Relaxed structures from a DFT study of interstitial H next to interstitial N in AlN (P63mc)

They can include metastable forms, forms that only their symmetry keeps from distorting, and reference structures, such as a clean host or a free molecule. Many lattices were held, and may come from another functional. Learned potentials proposed many of the starting structures, and made any amorphous part.

A supercell with the defect (36 Al, 1 H and 37 N atoms), relaxed in r2SCAN:
74
Lattice="-7.7678 -2.6908 -4.9789 7.7678 2.6908 -4.9789 4.6607 -8.0725 4.9789" pbc="T T T"
H 0.38 -0.238 -8.789
N 1.39 -0.368 -8.692
N -1.506 -0.914 -8.047
N 1.547 -1.1 -7.433
Al -0.09 -1.925 -7.29
N -1.562 -4.498 -5.56
N 1.556 -4.484 -5.567
N 4.659 -4.474 -5.574
N -3.133 -1.796 -5.564
N 4.662 0.892 -5.567
N 3.16 -1.827 -5.458
N -0.073 -1.845 -5.422
Al 1.547 -0.888 -5.076
Al 1.564 -6.278 -4.972
Al 4.679 -6.258 -4.996
Al -3.121 -3.594 -4.983
Al 4.691 -0.891 -4.953
Al 6.229 1.773 -5.003
Al -0.01 -3.642 -4.934
Al 3.112 -3.617 -4.947
Al -1.603 -0.889 -4.944
N -4.643 -6.292 -3.082
N -1.552 -6.29 -3.073
N 1.559 -6.281 -3.074
N 4.646 -6.237 -3.061
N 7.778 -6.25 -3.07
N -3.125 -3.602 -3.071
N -0.001 -3.634 -3.064
N 3.098 -3.607 -3.071
N 6.207 -3.592 -3.079
N -1.589 -0.887 -3.068
N 1.554 -0.889 -3.08
N 4.691 -0.88 -3.071
N 7.754 -0.927 -3.078
Al -0.034 -1.818 -2.583
Al 3.137 -1.806 -2.576
Al -3.102 -7.192 -2.492
Al 0.009 -7.169 -2.478
Al 3.111 -7.169 -2.484
Al -1.555 -4.5 -2.478
Al 1.558 -4.497 -2.467
Al 4.652 -4.47 -2.475
Al 7.775 -4.464 -2.489
Al -3.125 -1.797 -2.484
Al 6.21 -1.817 -2.479
Al 9.329 -1.789 -2.489
Al 4.663 0.907 -2.485
Al 6.232 -7.096 -2.43
Al -4.572 -4.574 -2.362
N -1.564 -9.755 -0.777
N -0.021 -1.82 -0.693
N 3.141 -1.81 -0.673
N 0.004 -7.163 -0.581
N 3.096 -7.182 -0.592
N -1.546 -4.485 -0.585
N 1.56 -4.481 -0.573
N 4.655 -4.467 -0.586
N 7.778 -4.462 -0.594
N 10.888 -4.49 -0.574
N 6.214 -7.106 -0.526
Al 1.576 -0.855 -0.477
Al -0.034 -8.969 -0.011
Al -1.554 -6.275 0.001
Al 1.552 -6.274 0.011
Al 4.631 -6.253 -0.008
Al 7.794 -6.247 -0.004
Al 0.007 -3.575 -0.01
Al 3.108 -3.569 -0.003
Al 6.213 -3.596 0.007
N 1.558 -6.269 1.907
N 4.622 -6.266 1.865
N 7.811 -6.25 1.87
Al 6.214 -7.114 2.353
Al 3.102 -7.173 2.499

A supercell with the defect (36 Al, 1 H and 37 N atoms), relaxed in HSE06:
74
Lattice="-7.7678 -2.6908 -4.9789 7.7678 2.6908 -4.9789 4.6607 -8.0725 4.9789" pbc="T T T"
H 0.373 -0.233 -8.779
N 1.382 -0.368 -8.683
N -1.505 -0.915 -8.047
N 1.546 -1.103 -7.447
Al -0.089 -1.928 -7.289
N -1.562 -4.498 -5.56
N 1.557 -4.485 -5.567
N 4.659 -4.474 -5.573
N -3.132 -1.796 -5.564
N 4.663 0.892 -5.567
N 3.158 -1.827 -5.46
N -0.072 -1.845 -5.421
Al 1.547 -0.888 -5.074
Al 1.565 -6.278 -4.973
Al 4.679 -6.258 -4.996
Al -3.12 -3.594 -4.983
Al 4.69 -0.891 -4.954
Al 6.229 1.772 -5.003
Al -0.01 -3.642 -4.934
Al 3.111 -3.616 -4.948
Al -1.602 -0.89 -4.944
N -4.642 -6.293 -3.081
N -1.551 -6.29 -3.073
N 1.56 -6.281 -3.074
N 4.645 -6.235 -3.062
N 7.78 -6.249 -3.071
N -3.124 -3.602 -3.071
N -0.001 -3.634 -3.063
N 3.098 -3.605 -3.071
N 6.207 -3.593 -3.079
N -1.588 -0.887 -3.067
N 1.554 -0.889 -3.082
N 4.691 -0.881 -3.071
N 7.753 -0.93 -3.078
Al -0.032 -1.818 -2.583
Al 3.136 -1.805 -2.575
Al -3.102 -7.193 -2.492
Al 0.009 -7.169 -2.479
Al 3.111 -7.17 -2.485
Al -1.555 -4.5 -2.478
Al 1.558 -4.497 -2.467
Al 4.651 -4.468 -2.476
Al 7.777 -4.464 -2.49
Al -3.123 -1.798 -2.484
Al 6.209 -1.819 -2.48
Al 9.33 -1.79 -2.49
Al 4.664 0.907 -2.485
Al 6.232 -7.089 -2.431
Al -4.574 -4.574 -2.363
N -1.563 -9.755 -0.777
N -0.019 -1.82 -0.692
N 3.139 -1.809 -0.671
N 0.004 -7.163 -0.581
N 3.097 -7.182 -0.592
N -1.546 -4.485 -0.585
N 1.561 -4.482 -0.573
N 4.655 -4.467 -0.587
N 7.778 -4.462 -0.594
N 10.888 -4.49 -0.573
N 6.215 -7.107 -0.529
Al 1.576 -0.851 -0.468
Al -0.034 -8.969 -0.012
Al -1.554 -6.275 0.001
Al 1.553 -6.274 0.011
Al 4.631 -6.253 -0.009
Al 7.794 -6.247 -0.005
Al 0.006 -3.576 -0.01
Al 3.108 -3.569 -0.004
Al 6.213 -3.596 0.007
N 1.56 -6.269 1.907
N 4.623 -6.267 1.865
N 7.811 -6.25 1.87
Al 6.215 -7.115 2.353
Al 3.103 -7.174 2.499

A supercell with the defect (36 Al, 1 H and 37 N atoms), relaxed in PBEsol:
74
Lattice="-7.7678 -2.6908 -4.9789 7.7678 2.6908 -4.9789 4.6607 -8.0725 4.9789" pbc="T T T"
H 0.352 -0.232 -8.789
N 1.381 -0.368 -8.693
N -1.501 -0.915 -8.048
N 1.546 -1.091 -7.439
Al -0.091 -1.928 -7.286
N -1.561 -4.498 -5.56
N 1.557 -4.484 -5.569
N 4.659 -4.475 -5.573
N -3.133 -1.796 -5.563
N 4.663 0.892 -5.567
N 3.157 -1.825 -5.456
N -0.071 -1.844 -5.413
Al 1.547 -0.886 -5.073
Al 1.566 -6.277 -4.972
Al 4.681 -6.26 -4.993
Al -3.119 -3.594 -4.984
Al 4.693 -0.889 -4.954
Al 6.232 1.771 -5.004
Al -0.008 -3.645 -4.934
Al 3.111 -3.618 -4.948
Al -1.605 -0.887 -4.943
N -4.642 -6.291 -3.083
N -1.552 -6.292 -3.071
N 1.559 -6.282 -3.073
N 7.779 -6.251 -3.068
N 4.647 -6.237 -3.059
N -3.123 -3.601 -3.073
N 0 -3.638 -3.063
N 3.097 -3.608 -3.071
N 6.207 -3.594 -3.079
N -1.59 -0.885 -3.066
N 1.555 -0.889 -3.081
N 4.694 -0.878 -3.071
N 7.755 -0.928 -3.08
Al -0.034 -1.82 -2.591
Al 3.139 -1.806 -2.58
Al -3.102 -7.193 -2.491
Al 0.009 -7.17 -2.476
Al 3.111 -7.17 -2.486
Al -1.556 -4.501 -2.478
Al 1.559 -4.498 -2.465
Al 4.652 -4.468 -2.475
Al 7.776 -4.464 -2.491
Al -3.124 -1.798 -2.484
Al 6.211 -1.819 -2.48
Al 9.33 -1.788 -2.492
Al 4.666 0.908 -2.484
Al 6.232 -7.093 -2.423
Al -4.571 -4.572 -2.363
N -1.565 -9.754 -0.781
N -0.022 -1.823 -0.698
N 3.144 -1.811 -0.675
N 0.004 -7.166 -0.578
N 3.096 -7.183 -0.594
N -1.546 -4.486 -0.585
N 1.561 -4.482 -0.57
N 4.656 -4.465 -0.586
N 7.779 -4.46 -0.595
N 10.889 -4.491 -0.57
N 6.215 -7.104 -0.519
Al 1.575 -0.855 -0.484
Al -0.037 -8.972 -0.009
Al -1.554 -6.276 0.001
Al 1.553 -6.275 0.012
Al 4.627 -6.251 -0.01
Al 7.797 -6.244 -0.005
Al 0.007 -3.575 -0.012
Al 3.108 -3.568 -0.004
Al 6.214 -3.597 0.007
N 1.56 -6.269 1.908
N 4.619 -6.266 1.865
N 7.815 -6.249 1.871
Al 6.215 -7.112 2.344
Al 3.103 -7.173 2.503

A supercell with the defect (36 Al, 1 H and 37 N atoms), relaxed in RPBE:
74
Lattice="-7.7678 -2.6908 -4.9789 7.7678 2.6908 -4.9789 4.6607 -8.0725 4.9789" pbc="T T T"
H 0.366 -0.24 -8.797
N 1.386 -0.368 -8.702
N -1.505 -0.915 -8.047
N 1.547 -1.095 -7.435
Al -0.093 -1.926 -7.286
N -1.561 -4.498 -5.559
N 1.557 -4.484 -5.569
N 4.659 -4.475 -5.572
N -3.135 -1.796 -5.562
N 4.663 0.892 -5.567
N 3.158 -1.825 -5.452
N -0.072 -1.843 -5.412
Al 1.547 -0.887 -5.069
Al 1.565 -6.277 -4.972
Al 4.681 -6.26 -4.992
Al -3.12 -3.594 -4.984
Al 4.694 -0.889 -4.953
Al 6.231 1.771 -5.003
Al -0.009 -3.645 -4.934
Al 3.111 -3.619 -4.948
Al -1.607 -0.887 -4.944
N -4.642 -6.29 -3.083
N -1.552 -6.292 -3.071
N 1.559 -6.282 -3.073
N 7.778 -6.251 -3.068
N 4.647 -6.236 -3.057
N -3.123 -3.601 -3.073
N 0 -3.639 -3.062
N 3.097 -3.609 -3.07
N 6.207 -3.592 -3.079
N -1.591 -0.884 -3.066
N 1.555 -0.89 -3.076
N 4.695 -0.878 -3.07
N 7.755 -0.926 -3.081
Al -0.036 -1.821 -2.591
Al 3.141 -1.807 -2.581
Al -3.103 -7.193 -2.491
Al 0.009 -7.17 -2.476
Al 3.111 -7.17 -2.487
Al -1.556 -4.501 -2.478
Al 1.558 -4.499 -2.465
Al 4.652 -4.468 -2.474
Al 7.775 -4.464 -2.491
Al -3.125 -1.798 -2.484
Al 6.212 -1.818 -2.479
Al 9.33 -1.787 -2.492
Al 4.664 0.908 -2.483
Al 6.231 -7.096 -2.423
Al -4.569 -4.573 -2.361
N -1.565 -9.75 -0.784
N -0.023 -1.824 -0.698
N 3.145 -1.812 -0.675
N 0.005 -7.165 -0.577
N 3.095 -7.183 -0.594
N -1.546 -4.486 -0.585
N 1.561 -4.482 -0.57
N 4.656 -4.465 -0.585
N 7.778 -4.46 -0.595
N 10.888 -4.49 -0.569
N 6.214 -7.105 -0.517
Al 1.576 -0.855 -0.496
Al -0.038 -8.972 -0.008
Al -1.554 -6.276 0.001
Al 1.553 -6.275 0.012
Al 4.626 -6.251 -0.011
Al 7.798 -6.244 -0.005
Al 0.007 -3.575 -0.012
Al 3.108 -3.568 -0.004
Al 6.214 -3.597 0.008
N 1.559 -6.268 1.909
N 4.617 -6.266 1.864
N 7.815 -6.248 1.87
Al 6.214 -7.11 2.341
Al 3.102 -7.173 2.503
